Relaxed surfaces of SmGdCrNiSi4 (Pmmn)

Miller indices refer to the conventional cell with roughly a = 4.1 Å, b = 4.0 Å, c = 16.9 Å. A slab's termination, or an adsorbate's site, needn't be the most stable one. Unless it was free, the lattice is the bulk crystal's, which may come from another functional.

A (001) slab (8 Cr, 8 Gd, 8 Ni, 32 Si and 8 Sm atoms, net moment 0.5 μB), relaxed in r2SCAN with the first 46 atoms held:
64
Lattice="4.0213 0 0 0 8.1539 0 0 0 48.103" pbc="T T F"
Si 1.005 1.019 12.34
Si 1.005 5.096 12.34
Si 3.016 3.058 12.36
Si 3.016 7.135 12.36
Ni 3.016 1.019 13.468
Ni 3.016 5.096 13.468
Gd 1.005 3.058 14.67
Gd 1.005 7.135 14.67
Si 3.016 1.019 15.717
Si 3.016 5.096 15.717
Si 1.005 1.019 16.971
Si 1.005 5.096 16.971
Sm 3.016 3.058 18.119
Sm 3.016 7.135 18.119
Si 1.005 1.019 19.348
Si 1.005 5.096 19.348
Cr 3.016 1.019 20.797
Cr 1.005 3.058 20.799
Cr 3.016 5.096 20.797
Cr 1.005 7.135 20.799
Si 3.016 3.058 22.249
Si 3.016 7.135 22.249
Sm 1.005 1.019 23.477
Sm 1.005 5.096 23.477
Si 3.016 3.058 24.626
Si 3.016 7.135 24.626
Si 1.005 3.058 25.88
Si 1.005 7.135 25.88
Gd 3.016 1.019 26.926
Gd 3.016 5.096 26.926
Ni 1.005 3.058 28.129
Ni 1.005 7.135 28.129
Si 1.005 1.019 29.236
Si 1.005 5.096 29.236
Si 3.016 3.058 29.256
Si 3.016 7.135 29.256
Ni 3.016 1.019 30.363
Ni 3.016 5.096 30.363
Gd 1.005 3.058 31.566
Gd 1.005 7.135 31.566
Si 3.016 1.019 32.612
Si 3.016 5.096 32.612
Si 1.005 1.019 33.866
Si 1.005 5.096 33.866
Sm 3.016 3.058 35.015
Sm 3.016 7.135 35.015
Si 3.016 3.849 7.633
Si 3.016 6.343 7.633
Si 1.005 3.129 8.824
Si 1.005 7.064 8.824
Gd 3.016 1.019 9.903
Gd 3.016 5.096 10.266
Ni 1.005 3.045 11.185
Ni 1.005 7.147 11.185
Si 1.005 1.019 36.244
Si 1.005 5.096 36.245
Cr 3.016 1.019 37.705
Cr 1.005 3.058 37.701
Cr 3.016 5.096 37.705
Cr 1.005 7.135 37.701
Si 3.016 3.058 39.25
Si 3.016 7.135 39.25
Sm 1.005 1.019 40.086
Sm 1.005 5.096 40.086

A (001) slab (8 Cr, 8 Gd, 8 Ni, 32 Si and 8 Sm atoms, net moment 0.1 μB), relaxed in r2SCAN with the first 48 atoms held:
64
Lattice="5.7265 0 0 0.0787 5.7259 0 0 0 49.2518" pbc="T T F"
Ni 2.883 1.431 12.382
Ni 0.059 4.294 12.382
Si 1.432 0 13.489
Si 4.295 0 13.509
Si 1.471 2.863 13.509
Si 4.334 2.863 13.489
Ni 0.02 1.431 14.616
Ni 2.922 4.294 14.616
Gd 2.883 1.431 15.819
Gd 0.059 4.294 15.819
Si 0.02 1.431 16.865
Si 2.922 4.294 16.865
Si 1.432 0 18.119
Si 4.334 2.863 18.119
Sm 4.295 0 19.268
Sm 1.471 2.863 19.268
Si 1.432 0 20.497
Si 4.334 2.863 20.497
Cr 0.02 1.431 21.946
Cr 2.883 1.431 21.948
Cr 0.059 4.294 21.948
Cr 2.922 4.294 21.946
Si 4.295 0 23.398
Si 1.471 2.863 23.398
Sm 1.432 0 24.626
Sm 4.334 2.863 24.626
Si 4.295 0 25.775
Si 1.471 2.863 25.775
Si 2.883 1.431 27.029
Si 0.059 4.294 27.029
Gd 0.02 1.431 28.075
Gd 2.922 4.294 28.075
Ni 2.883 1.431 29.278
Ni 0.059 4.294 29.278
Si 1.432 0 30.385
Si 4.295 0 30.405
Si 1.471 2.863 30.405
Si 4.334 2.863 30.385
Ni 0.02 1.431 31.512
Ni 2.922 4.294 31.512
Gd 2.883 1.431 32.715
Gd 0.059 4.294 32.715
Si 0.02 1.431 33.761
Si 2.922 4.294 33.761
Si 1.432 0 35.015
Si 4.334 2.863 35.015
Sm 4.295 0 36.164
Sm 1.471 2.863 36.164
Sm 1.432 0 7.945
Si 4.295 0 8.767
Si 1.471 2.863 8.767
Si 2.902 1.451 10.116
Si 5.766 4.275 10.116
Gd 0.045 1.406 11.183
Gd 2.897 4.32 11.183
Si 1.432 0 37.379
Si 4.334 2.863 37.426
Cr 0.05 1.401 38.869
Cr 2.855 1.404 38.864
Cr 0.087 4.322 38.864
Cr 2.892 4.325 38.869
Si 4.295 0 40.369
Si 1.471 2.863 40.369
Sm 4.334 2.863 41.279

A (112) slab (16 Cr, 16 Gd, 16 Ni, 64 Si and 16 Sm atoms, net moment 0.2 μB), relaxed in r2SCAN with the first 48 atoms held:
128
Lattice="5.7265 0 0 -0.1575 35.6795 0 0 0 26.3067" pbc="T T F"
Gd 4.334 9.279 11.186
Gd 4.255 27.119 11.186
Si 2.883 14.169 11.332
Si 2.804 32.009 11.332
Si 1.471 10.27 11.522
Si 1.392 28.11 11.522
Si 0.059 6.613 11.794
Si 2.922 6.632 11.801
Si -0.02 24.453 11.794
Si 2.844 24.472 11.801
Si 1.51 2.975 12.073
Si 1.432 20.815 12.073
Si 0.02 16.916 12.263
Si -0.059 34.756 12.263
Gd 4.374 3.966 12.409
Gd 4.295 21.806 12.409
Sm 2.962 0.24 12.657
Sm 2.883 18.08 12.657
Ni 1.51 5.105 12.795
Ni 1.432 22.945 12.795
Si 0.098 1.328 13.026
Si 0.02 19.168 13.026
Cr 1.471 15.082 13.153
Cr 4.334 15.084 13.154
Cr 1.392 32.922 13.153
Cr 4.255 32.924 13.154
Si 0.059 10.998 13.281
Si -0.02 28.838 13.281
Ni 4.374 7.221 13.512
Ni 4.295 25.061 13.512
Sm 2.922 12.086 13.649
Sm 2.844 29.926 13.649
Gd 1.51 8.36 13.898
Gd 1.432 26.2 13.898
Si 0.059 13.25 14.044
Si -0.02 31.09 14.044
Si 4.374 9.351 14.234
Si 4.295 27.191 14.234
Si 0.098 5.713 14.512
Si 2.962 5.694 14.506
Si 2.883 23.534 14.506
Si 0.02 23.553 14.512
Si 4.413 2.056 14.784
Si 4.334 19.896 14.784
Si 2.922 15.997 14.975
Si 2.844 33.837 14.975
Gd 1.55 3.047 15.12
Gd 1.471 20.887 15.12
Si 0.08 12.617 7.809
Cr 1.411 16.768 7.925
Cr 4.277 16.795 7.911
Si 0.023 30.619 7.905
Sm 2.846 13.745 8.25
Sm 2.776 31.764 8.348
Ni 4.316 8.834 8.51
Si -0.026 14.829 8.516
Ni 4.237 26.754 8.497
Gd 1.413 10.126 8.577
Gd 1.328 28.044 8.557
Si 4.162 29.005 8.635
Si 4.243 11.076 8.669
Si -0.096 32.806 8.68
Si 0.159 25.344 9.112
Si 2.6 25.354 9.11
Si 0.24 7.443 9.153
Si 2.682 7.454 9.151
Si 4.426 3.827 9.384
Si 4.342 21.751 9.363
Si 2.848 17.953 9.582
Si 2.78 35.657 9.593
Gd 1.456 4.818 9.769
Gd 1.377 22.728 9.763
Sm 0.036 1.123 9.987
Ni 4.318 6.028 9.985
Sm -0.043 19.079 10.002
Ni 4.238 23.937 9.967
Si 2.897 2.242 10.179
Si 2.816 20.196 10.184
Cr 1.414 15.994 10.366
Cr 4.329 15.99 10.351
Cr 1.355 33.843 10.414
Cr 4.231 33.837 10.408
Si 2.914 11.888 10.569
Si 2.831 29.744 10.559
Sm 0.023 12.968 10.936
Ni 1.466 8.161 10.973
Ni 1.386 26.002 10.957
Sm -0.057 30.805 10.978
Ni 4.418 4.166 15.333
Sm 0.057 17.201 15.329
Ni 4.34 22.004 15.35
Sm -0.023 35.038 15.371
Si 2.97 0.439 15.737
Si 2.896 18.262 15.748
Cr 1.496 14.168 15.899
Cr 4.372 14.163 15.892
Cr 4.313 32.012 15.941
Cr 1.398 32.016 15.956
Si 2.987 10.084 16.128
Si 2.911 27.81 16.123
Ni 1.566 6.298 16.322
Sm 0.121 11.204 16.32
Ni 1.489 24.069 16.34
Sm 0.043 28.927 16.304
Gd 4.428 7.508 16.538
Gd 4.35 25.278 16.543
Si 2.947 12.349 16.713
Si 2.878 30.052 16.725
Si 1.458 8.499 16.923
Si 1.384 26.255 16.944
Si 3.202 4.873 17.156
Si 5.644 4.883 17.154
Si 3.126 22.652 17.197
Si 5.567 22.662 17.194
Si 1.64 1.251 17.638
Si 0.096 15.2 17.626
Gd 4.471 2.2 17.73
Si 1.564 19 17.672
Gd 4.399 19.962 17.75
Ni 1.568 3.492 17.797
Ni 1.489 21.251 17.81
Si 0.026 33.177 17.791
Sm 2.95 16.242 17.958
Sm 2.881 34.261 18.057
Si -0.023 17.387 18.402
Cr 1.449 31.211 18.395
Cr 4.315 31.238 18.381
Si -0.08 35.389 18.497

A (010) slab (12 Cr, 12 Gd, 12 Ni, 48 Si and 12 Sm atoms), relaxed in r2SCAN:
96
Lattice="4.077 0 0 0 33.7918 0 0 0 25.5132" pbc="T T F"
Si 3.058 5.044 7.717
Si 1.019 8.448 7.694
Si 1.019 12.946 7.654
Si 1.019 15.292 7.722
Si 3.058 21.94 7.717
Si 1.019 25.343 7.694
Si 1.019 29.842 7.654
Si 1.019 32.188 7.722
Sm 1.019 2.799 7.831
Ni 3.058 7.35 7.784
Gd 3.058 10.698 7.776
Cr 3.058 16.791 7.774
Sm 1.019 19.695 7.831
Ni 3.058 24.246 7.784
Gd 3.058 27.594 7.776
Cr 3.058 33.687 7.774
Si 3.058 1.483 9.698
Si 3.058 3.859 9.738
Gd 1.019 6.144 9.708
Si 3.058 8.459 9.736
Si 1.019 11.81 9.734
Sm 3.058 14.161 9.717
Cr 1.019 16.883 9.665
Si 3.058 18.379 9.698
Si 3.058 20.755 9.738
Gd 1.019 23.039 9.708
Si 3.058 25.355 9.736
Si 1.019 28.706 9.734
Sm 3.058 31.057 9.717
Cr 1.019 33.779 9.665
Ni 1.019 9.567 9.769
Ni 1.019 26.463 9.769
Cr 3.058 0.017 11.725
Ni 3.058 7.322 11.731
Si 1.019 13.078 11.746
Si 1.019 15.462 11.732
Cr 3.058 16.912 11.725
Ni 3.058 24.218 11.731
Si 1.019 29.974 11.746
Si 1.019 32.358 11.732
Sm 1.019 2.657 11.751
Si 3.058 5.082 11.77
Si 1.019 8.442 11.773
Gd 3.058 10.747 11.761
Sm 1.019 19.553 11.751
Si 3.058 21.978 11.77
Si 1.019 25.338 11.773
Gd 3.058 27.643 11.761
Si 3.058 8.454 13.74
Si 1.019 11.814 13.743
Si 3.058 25.35 13.74
Si 1.019 28.71 13.743
Si 3.058 1.434 13.781
Si 3.058 3.818 13.767
Gd 1.019 6.149 13.753
Ni 1.019 9.573 13.783
Sm 3.058 14.239 13.762
Cr 1.019 16.879 13.788
Si 3.058 18.33 13.781
Si 3.058 20.713 13.767
Gd 1.019 23.045 13.753
Ni 1.019 26.469 13.783
Sm 3.058 31.135 13.762
Cr 1.019 33.775 13.788
Ni 3.058 7.329 15.744
Ni 3.058 24.225 15.744
Cr 3.058 0.013 15.848
Sm 1.019 2.735 15.797
Si 3.058 5.086 15.779
Si 1.019 8.437 15.778
Gd 3.058 10.752 15.805
Si 1.019 13.037 15.775
Si 1.019 15.413 15.815
Cr 3.058 16.909 15.848
Sm 1.019 19.631 15.797
Si 3.058 21.982 15.779
Si 1.019 25.333 15.778
Gd 3.058 27.648 15.805
Si 1.019 29.933 15.775
Si 1.019 32.308 15.815
Cr 1.019 0.105 17.74
Gd 1.019 6.198 17.737
Ni 1.019 9.546 17.729
Sm 3.058 14.097 17.682
Cr 1.019 17.001 17.74
Gd 1.019 23.094 17.737
Ni 1.019 26.441 17.729
Sm 3.058 30.993 17.682
Si 3.058 1.604 17.791
Si 3.058 8.448 17.819
Si 1.019 11.852 17.796
Si 3.058 18.5 17.791
Si 3.058 25.344 17.819
Si 1.019 28.748 17.796
Si 3.058 3.95 17.859
Si 3.058 20.845 17.859

A (103) slab (16 Cr, 16 Gd, 16 Ni, 64 Si and 16 Sm atoms), relaxed in r2SCAN:
128
Lattice="4.0213 0 0 0 41.7165 0 0 0 29.7395" pbc="T T F"
Gd 1.005 15.247 8.007
Si 1.005 18.362 7.951
Gd 1.005 36.105 8.007
Si 1.005 39.221 7.951
Si 3.016 17.346 8.774
Si 3.016 38.204 8.774
Si 3.016 13.397 9.089
Sm 3.016 20.413 9.06
Si 3.016 34.255 9.089
Sm 3.016 41.271 9.06
Cr 3.016 3.086 9.245
Cr 3.016 23.944 9.245
Si 1.005 1.764 9.84
Ni 1.005 12.627 9.801
Si 1.005 22.622 9.84
Ni 1.005 33.485 9.801
Si 3.016 5.498 9.943
Si 3.016 26.357 9.943
Ni 3.016 15.552 10.149
Ni 3.016 36.41 10.149
Cr 1.005 4.228 10.676
Cr 1.005 25.086 10.676
Sm 1.005 7.491 10.836
Si 1.005 14.64 10.828
Sm 1.005 28.349 10.836
Si 1.005 35.498 10.828
Si 1.005 10.686 10.921
Si 1.005 31.544 10.921
Gd 1.005 17.689 11.071
Gd 1.005 38.547 11.071
Si 1.005 20.769 11.301
Si 1.005 41.627 11.301
Si 3.016 9.642 11.667
Si 3.016 30.5 11.667
Si 3.016 19.742 12.032
Si 3.016 40.601 12.032
Gd 3.016 12.725 12.123
Gd 3.016 33.583 12.123
Sm 3.016 2.026 12.289
Sm 3.016 22.884 12.289
Si 3.016 15.834 12.439
Si 3.016 36.692 12.439
Cr 3.016 5.4 12.453
Cr 3.016 26.259 12.453
Ni 1.005 14.906 13.094
Ni 1.005 35.764 13.094
Si 1.005 4.206 13.219
Si 3.016 7.797 13.179
Si 1.005 25.064 13.219
Si 3.016 28.656 13.179
Ni 3.016 17.939 13.387
Ni 3.016 38.798 13.387
Cr 1.005 6.584 14.031
Cr 1.005 27.442 14.031
Sm 1.005 9.951 14.111
Si 1.005 17.006 14.062
Sm 1.005 30.809 14.111
Si 1.005 37.864 14.062
Gd 1.005 20.088 14.305
Gd 1.005 40.947 14.305
Si 1.005 13.07 14.383
Si 1.005 33.928 14.383
Si 1.005 2.295 14.622
Si 1.005 23.153 14.622
Si 3.016 12.049 15.117
Si 3.016 32.907 15.117
Si 3.016 1.274 15.356
Gd 3.016 15.114 15.435
Si 3.016 22.133 15.356
Gd 3.016 35.972 15.435
Sm 3.016 4.393 15.629
Sm 3.016 25.251 15.629
Cr 3.016 7.76 15.708
Si 3.016 18.196 15.678
Cr 3.016 28.618 15.708
Si 3.016 39.055 15.678
Ni 1.005 17.263 16.353
Ni 1.005 38.121 16.353
Si 3.016 10.138 16.521
Si 3.016 30.996 16.521
Si 1.005 6.547 16.56
Ni 3.016 20.296 16.645
Si 1.005 27.405 16.56
Ni 3.016 41.155 16.645
Cr 1.005 8.944 17.286
Si 1.005 19.368 17.3
Cr 1.005 29.802 17.286
Si 1.005 40.226 17.3
Sm 1.005 12.318 17.45
Sm 1.005 33.176 17.45
Gd 1.005 1.619 17.617
Gd 1.005 22.478 17.617
Si 1.005 15.46 17.707
Si 1.005 36.318 17.707
Si 1.005 4.702 18.073
Si 1.005 25.561 18.073
Si 3.016 14.433 18.439
Si 3.016 35.291 18.439
Gd 3.016 17.513 18.669
Gd 3.016 38.371 18.669
Si 3.016 3.658 18.818
Si 3.016 24.516 18.818
Sm 3.016 6.853 18.903
Si 3.016 20.562 18.911
Sm 3.016 27.711 18.903
Si 3.016 41.42 18.911
Cr 3.016 10.116 19.063
Cr 3.016 30.975 19.063
Ni 1.005 19.65 19.591
Ni 1.005 40.509 19.591
Si 1.005 8.846 19.796
Si 1.005 29.704 19.796
Ni 3.016 1.717 19.938
Si 3.016 12.58 19.9
Ni 3.016 22.575 19.938
Si 3.016 33.439 19.9
Cr 1.005 11.258 20.494
Cr 1.005 32.116 20.494
Si 1.005 0.947 20.651
Sm 1.005 14.789 20.679
Si 1.005 21.805 20.651
Sm 1.005 35.647 20.679
Si 1.005 17.857 20.966
Si 1.005 38.715 20.966
Gd 3.016 19.955 21.732
Gd 3.016 40.813 21.732
Si 3.016 16.84 21.788
Si 3.016 37.698 21.788

A (105) slab (16 Cr, 16 Gd, 16 Ni, 64 Si and 16 Sm atoms), relaxed in r2SCAN:
128
Lattice="4.0213 0 0 0 52.9533 0 0 0 24.5858" pbc="T T F"
Cr 3.016 7.211 7.846
Si 1.005 15.154 7.759
Cr 3.016 33.687 7.846
Si 1.005 41.63 7.759
Si 3.016 9.73 7.918
Si 3.016 20.328 7.941
Si 3.016 36.206 7.918
Si 3.016 46.804 7.941
Si 1.005 1.465 7.953
Si 1.005 27.942 7.953
Sm 1.005 11.898 8.314
Gd 3.016 17.315 8.329
Ni 3.016 22.597 8.319
Sm 1.005 38.374 8.314
Gd 3.016 43.791 8.329
Ni 3.016 49.074 8.319
Sm 3.016 3.718 8.526
Sm 3.016 30.195 8.526
Si 3.016 14.179 8.554
Si 3.016 40.655 8.554
Si 1.005 6.069 8.749
Ni 1.005 19.568 8.69
Gd 1.005 24.868 8.66
Si 1.005 32.545 8.749
Ni 1.005 46.044 8.69
Gd 1.005 51.344 8.66
Cr 1.005 8.674 8.933
Si 1.005 21.834 8.943
Cr 1.005 35.15 8.933
Si 1.005 48.311 8.943
Si 3.016 0.691 9.021
Si 3.016 27.168 9.021
Cr 3.016 10.258 10.372
Si 1.005 18.175 10.405
Si 3.016 23.452 10.397
Cr 3.016 36.734 10.372
Si 1.005 44.652 10.405
Si 3.016 49.928 10.397
Si 3.016 12.753 10.511
Si 3.016 39.229 10.511
Si 1.005 4.613 10.61
Si 1.005 31.09 10.61
Ni 3.016 25.739 10.788
Ni 3.016 52.216 10.788
Sm 1.005 15.045 10.916
Sm 1.005 41.522 10.916
Sm 3.016 6.937 11.047
Gd 3.016 20.384 10.951
Sm 3.016 33.414 11.047
Gd 3.016 46.861 10.951
Gd 1.005 1.559 11.141
Gd 1.005 28.035 11.141
Ni 1.005 22.695 11.21
Ni 1.005 49.172 11.21
Si 3.016 17.331 11.344
Si 3.016 43.807 11.344
Si 1.005 9.284 11.396
Si 1.005 35.76 11.396
Si 3.016 3.792 11.583
Cr 1.005 11.788 11.616
Si 1.005 24.983 11.648
Si 3.016 30.269 11.583
Cr 1.005 38.264 11.616
Si 1.005 51.459 11.648
Si 3.016 0.129 12.937
Si 3.016 26.605 12.937
Cr 3.016 13.324 12.97
Si 1.005 21.319 13.003
Cr 3.016 39.8 12.97
Si 1.005 47.796 13.003
Si 1.005 7.781 13.242
Si 3.016 15.828 13.19
Si 1.005 34.257 13.242
Si 3.016 42.304 13.19
Ni 3.016 2.416 13.376
Gd 3.016 23.553 13.445
Ni 3.016 28.893 13.376
Gd 3.016 50.029 13.445
Sm 1.005 18.174 13.539
Sm 1.005 44.651 13.539
Gd 1.005 4.727 13.634
Gd 1.005 31.204 13.634
Sm 3.016 10.066 13.669
Sm 3.016 36.543 13.669
Ni 1.005 25.849 13.798
Ni 1.005 52.326 13.798
Si 3.016 20.498 13.976
Si 3.016 46.975 13.976
Si 1.005 12.359 14.074
Si 1.005 38.835 14.074
Si 1.005 1.66 14.188
Si 3.016 6.936 14.18
Cr 1.005 14.854 14.214
Si 1.005 28.136 14.188
Si 3.016 33.413 14.18
Cr 1.005 41.33 14.214
Si 3.016 3.277 15.643
Si 1.005 24.42 15.565
Si 3.016 29.754 15.643
Si 1.005 50.897 15.565
Cr 3.016 16.438 15.653
Cr 3.016 42.914 15.653
Si 3.016 19.043 15.837
Si 3.016 45.519 15.837
Gd 3.016 0.244 15.926
Ni 3.016 5.544 15.896
Gd 3.016 26.72 15.926
Ni 3.016 32.02 15.896
Si 1.005 10.933 16.032
Si 1.005 37.409 16.032
Sm 1.005 21.393 16.06
Sm 1.005 47.87 16.06
Ni 1.005 2.514 16.267
Gd 1.005 7.797 16.256
Sm 3.016 13.214 16.272
Ni 1.005 28.991 16.267
Gd 1.005 34.273 16.256
Sm 3.016 39.69 16.272
Si 1.005 4.784 16.645
Si 3.016 23.646 16.633
Si 1.005 31.26 16.645
Si 3.016 50.123 16.633
Si 1.005 15.382 16.668
Cr 1.005 17.901 16.74
Si 1.005 41.858 16.668
Cr 1.005 44.377 16.74
Si 3.016 9.958 16.827
Si 3.016 36.434 16.827

A (101) slab (12 Cr, 12 Gd, 12 Ni, 48 Si and 12 Sm atoms), relaxed in r2SCAN:
96
Lattice="4.0213 0 0 0 34.7616 0 0 0 26.6248" pbc="T T F"
Sm 1.005 1.871 7.938
Sm 1.005 19.252 7.938
Gd 1.005 10.043 8.003
Gd 1.005 27.424 8.003
Si 3.016 7.944 8.324
Si 3.016 25.325 8.324
Cr 3.016 16.67 8.474
Cr 3.016 34.051 8.474
Si 1.005 15.246 8.637
Si 1.005 32.627 8.637
Ni 1.005 6.968 8.693
Ni 1.005 24.349 8.693
Si 1.005 4.736 8.941
Si 1.005 22.117 8.941
Si 1.005 12.936 8.988
Si 1.005 30.317 8.988
Si 3.016 3.514 9.376
Si 3.016 20.895 9.376
Si 3.016 11.755 9.521
Si 3.016 29.136 9.521
Si 3.016 1.233 10.028
Si 3.016 18.614 10.028
Ni 3.016 9.579 10.097
Ni 3.016 26.96 10.097
Cr 1.005 17.153 10.333
Cr 1.005 34.534 10.333
Si 1.005 8.446 10.408
Si 1.005 25.827 10.408
Gd 3.016 6.188 10.878
Sm 3.016 14.526 10.943
Gd 3.016 23.569 10.878
Sm 3.016 31.907 10.943
Sm 1.005 2.873 11.697
Sm 1.005 20.253 11.697
Gd 1.005 11.199 11.78
Gd 1.005 28.58 11.78
Cr 3.016 0.24 12.324
Si 3.016 8.944 12.325
Cr 3.016 17.621 12.324
Si 3.016 26.325 12.325
Ni 1.005 7.831 12.601
Ni 1.005 25.212 12.601
Si 1.005 16.208 12.657
Si 1.005 33.588 12.657
Si 1.005 5.647 13.106
Si 1.005 23.028 13.106
Si 1.005 13.904 13.182
Si 1.005 31.285 13.182
Si 3.016 4.433 13.442
Si 3.016 21.814 13.442
Si 3.016 12.69 13.519
Si 3.016 30.07 13.519
Si 3.016 2.129 13.968
Ni 3.016 10.506 14.023
Si 3.016 19.51 13.968
Ni 3.016 27.887 14.023
Cr 1.005 0.716 14.301
Si 1.005 9.393 14.3
Cr 1.005 18.097 14.301
Si 1.005 26.774 14.3
Gd 3.016 7.138 14.845
Gd 3.016 24.519 14.845
Sm 3.016 15.464 14.928
Sm 3.016 32.845 14.928
Sm 1.005 3.811 15.682
Gd 1.005 12.149 15.747
Sm 1.005 21.192 15.682
Gd 1.005 29.53 15.747
Si 3.016 9.891 16.217
Si 3.016 27.272 16.217
Cr 3.016 1.184 16.292
Cr 3.016 18.565 16.292
Ni 1.005 8.758 16.528
Ni 1.005 26.139 16.528
Si 1.005 17.104 16.597
Si 1.005 34.485 16.597
Si 1.005 6.582 17.104
Si 1.005 23.963 17.104
Si 1.005 14.823 17.249
Si 1.005 32.204 17.249
Si 3.016 5.401 17.637
Si 3.016 22.782 17.637
Si 3.016 13.601 17.684
Si 3.016 30.982 17.684
Ni 3.016 11.369 17.932
Ni 3.016 28.75 17.932
Si 3.016 3.091 17.988
Si 3.016 20.472 17.988
Cr 1.005 1.667 18.151
Cr 1.005 19.048 18.151
Si 1.005 10.393 18.301
Si 1.005 27.774 18.301
Gd 3.016 8.294 18.622
Gd 3.016 25.675 18.622
Sm 3.016 16.466 18.687
Sm 3.016 33.847 18.687

A (011) slab (12 Cr, 12 Gd, 12 Ni, 48 Si and 12 Sm atoms), relaxed in r2SCAN:
96
Lattice="4.077 0 0 0 34.7357 0 0 0 27.9115" pbc="T T F"
Sm 3.058 3.958 7.917
Sm 3.058 21.326 7.917
Si 1.019 6.11 8.283
Si 1.019 23.478 8.283
Ni 1.019 8.339 8.872
Ni 1.019 25.707 8.872
Si 3.058 9.414 9.03
Si 3.058 26.782 9.03
Cr 3.058 0.709 9.199
Cr 3.058 18.077 9.199
Si 1.019 2.195 9.261
Si 1.019 19.563 9.261
Gd 1.019 11.578 9.651
Gd 1.019 28.946 9.651
Si 1.019 4.46 9.968
Si 3.058 13.785 10.04
Si 1.019 21.828 9.968
Si 3.058 31.153 10.04
Gd 3.058 6.704 10.46
Gd 3.058 24.072 10.46
Si 3.058 16.049 10.671
Si 3.058 33.417 10.671
Cr 1.019 0.221 10.929
Cr 1.019 17.589 10.929
Si 1.019 8.946 11.034
Si 1.019 26.314 11.034
Ni 3.058 10.022 11.31
Ni 3.058 27.39 11.31
Sm 3.058 2.852 11.628
Sm 3.058 20.22 11.628
Si 3.058 12.214 11.807
Si 3.058 29.582 11.807
Si 1.019 5.186 12.223
Si 1.019 22.554 12.223
Sm 1.019 14.512 12.35
Sm 1.019 31.88 12.35
Ni 1.019 7.371 12.702
Ni 1.019 24.739 12.702
Cr 3.058 17.115 12.947
Cr 3.058 34.483 12.947
Si 3.058 8.449 12.991
Si 3.058 25.817 12.991
Si 1.019 1.163 13.273
Si 1.019 18.531 13.273
Gd 1.019 10.69 13.527
Gd 1.019 28.057 13.527
Si 1.019 3.473 13.85
Si 1.019 20.841 13.85
Si 3.058 12.964 14.062
Si 3.058 30.331 14.062
Gd 3.058 5.747 14.385
Gd 3.058 23.115 14.385
Si 3.058 15.273 14.638
Si 3.058 32.641 14.638
Si 1.019 7.987 14.921
Si 1.019 25.355 14.921
Cr 1.019 16.689 14.965
Cr 1.019 34.057 14.965
Ni 3.058 9.066 15.209
Ni 3.058 26.434 15.209
Sm 3.058 1.925 15.562
Sm 3.058 19.292 15.562
Si 3.058 11.25 15.689
Si 3.058 28.618 15.689
Si 1.019 4.223 16.104
Si 1.019 21.591 16.104
Sm 1.019 13.584 16.283
Sm 1.019 30.952 16.283
Ni 1.019 6.415 16.602
Ni 1.019 23.783 16.602
Si 3.058 7.49 16.878
Si 3.058 24.858 16.878
Cr 3.058 16.216 16.983
Cr 3.058 33.584 16.983
Si 1.019 0.387 17.241
Si 1.019 17.755 17.241
Gd 1.019 9.733 17.451
Gd 1.019 27.101 17.451
Si 1.019 2.652 17.872
Si 3.058 11.977 17.944
Si 1.019 20.02 17.872
Si 3.058 29.345 17.944
Gd 3.058 4.859 18.261
Gd 3.058 22.227 18.261
Si 3.058 14.242 18.65
Cr 1.019 15.728 18.712
Si 3.058 31.61 18.65
Cr 1.019 33.096 18.712
Si 1.019 7.023 18.882
Si 1.019 24.39 18.882
Ni 3.058 8.098 19.04
Ni 3.058 25.466 19.04
Si 3.058 10.326 19.629
Si 3.058 27.694 19.629
Sm 1.019 12.478 19.994
Sm 1.019 29.846 19.994

A (100) slab (12 Cr, 12 Gd, 12 Ni, 48 Si and 12 Sm atoms), relaxed in r2SCAN:
96
Lattice="4.0213 0 0 0 33.7918 0 0 0 25.6524" pbc="T T F"
Si 3.016 13.041 7.543
Si 3.016 29.937 7.543
Si 1.005 11.762 7.576
Si 1.005 28.658 7.576
Si 3.016 8.443 7.709
Si 3.016 15.371 7.676
Si 3.016 25.339 7.709
Si 3.016 32.266 7.676
Sm 3.016 2.669 7.845
Gd 1.005 6.253 7.822
Ni 1.005 9.514 7.804
Cr 1.005 16.83 7.831
Sm 3.016 19.565 7.845
Gd 1.005 23.149 7.822
Ni 1.005 26.41 7.804
Cr 1.005 33.726 7.831
Si 1.005 3.847 9.735
Si 3.016 5.09 9.735
Gd 3.016 10.761 9.75
Cr 3.016 16.888 9.737
Si 1.005 20.743 9.735
Si 3.016 21.986 9.735
Gd 3.016 27.657 9.75
Cr 3.016 33.784 9.737
Si 1.005 1.481 9.776
Ni 3.016 7.326 9.82
Si 1.005 8.449 9.794
Sm 1.005 14.187 9.753
Si 1.005 18.377 9.776
Ni 3.016 24.222 9.82
Si 1.005 25.345 9.794
Sm 1.005 31.083 9.753
Cr 1.005 0.001 11.806
Sm 3.016 2.692 11.797
Gd 1.005 6.111 11.809
Si 3.016 8.435 11.842
Ni 1.005 9.583 11.793
Si 1.005 11.821 11.784
Si 3.016 13.078 11.773
Si 3.016 15.439 11.797
Cr 1.005 16.897 11.806
Sm 3.016 19.588 11.797
Gd 1.005 23.007 11.809
Si 3.016 25.331 11.842
Ni 1.005 26.479 11.793
Si 1.005 28.717 11.784
Si 3.016 29.974 11.773
Si 3.016 32.335 11.797
Cr 3.016 -0.001 13.847
Si 1.005 8.461 13.81
Gd 3.016 10.785 13.843
Cr 3.016 16.895 13.847
Si 1.005 25.357 13.81
Gd 3.016 27.681 13.843
Si 1.005 1.457 13.856
Si 1.005 3.818 13.88
Si 3.016 5.075 13.869
Ni 3.016 7.313 13.86
Sm 1.005 14.204 13.855
Si 1.005 18.352 13.856
Si 1.005 20.714 13.88
Si 3.016 21.97 13.869
Ni 3.016 24.209 13.86
Sm 1.005 31.1 13.855
Ni 1.005 9.57 15.832
Ni 1.005 26.466 15.832
Cr 1.005 0.008 15.915
Sm 3.016 2.709 15.899
Gd 1.005 6.135 15.903
Si 3.016 8.446 15.858
Si 1.005 11.806 15.918
Si 3.016 13.049 15.918
Si 3.016 15.415 15.876
Cr 1.005 16.903 15.915
Sm 3.016 19.605 15.899
Gd 1.005 23.031 15.903
Si 3.016 25.342 15.858
Si 1.005 28.701 15.918
Si 3.016 29.945 15.918
Si 3.016 32.31 15.876
Cr 3.016 0.066 17.821
Ni 3.016 7.382 17.849
Gd 3.016 10.643 17.83
Sm 1.005 14.227 17.807
Cr 3.016 16.962 17.821
Ni 3.016 24.278 17.849
Gd 3.016 27.539 17.83
Sm 1.005 31.123 17.807
Si 1.005 8.453 17.943
Si 1.005 25.349 17.943
Si 1.005 1.525 17.977
Si 1.005 18.421 17.977
Si 1.005 3.855 18.109
Si 3.016 5.134 18.077
Si 1.005 20.751 18.109
Si 3.016 22.03 18.077
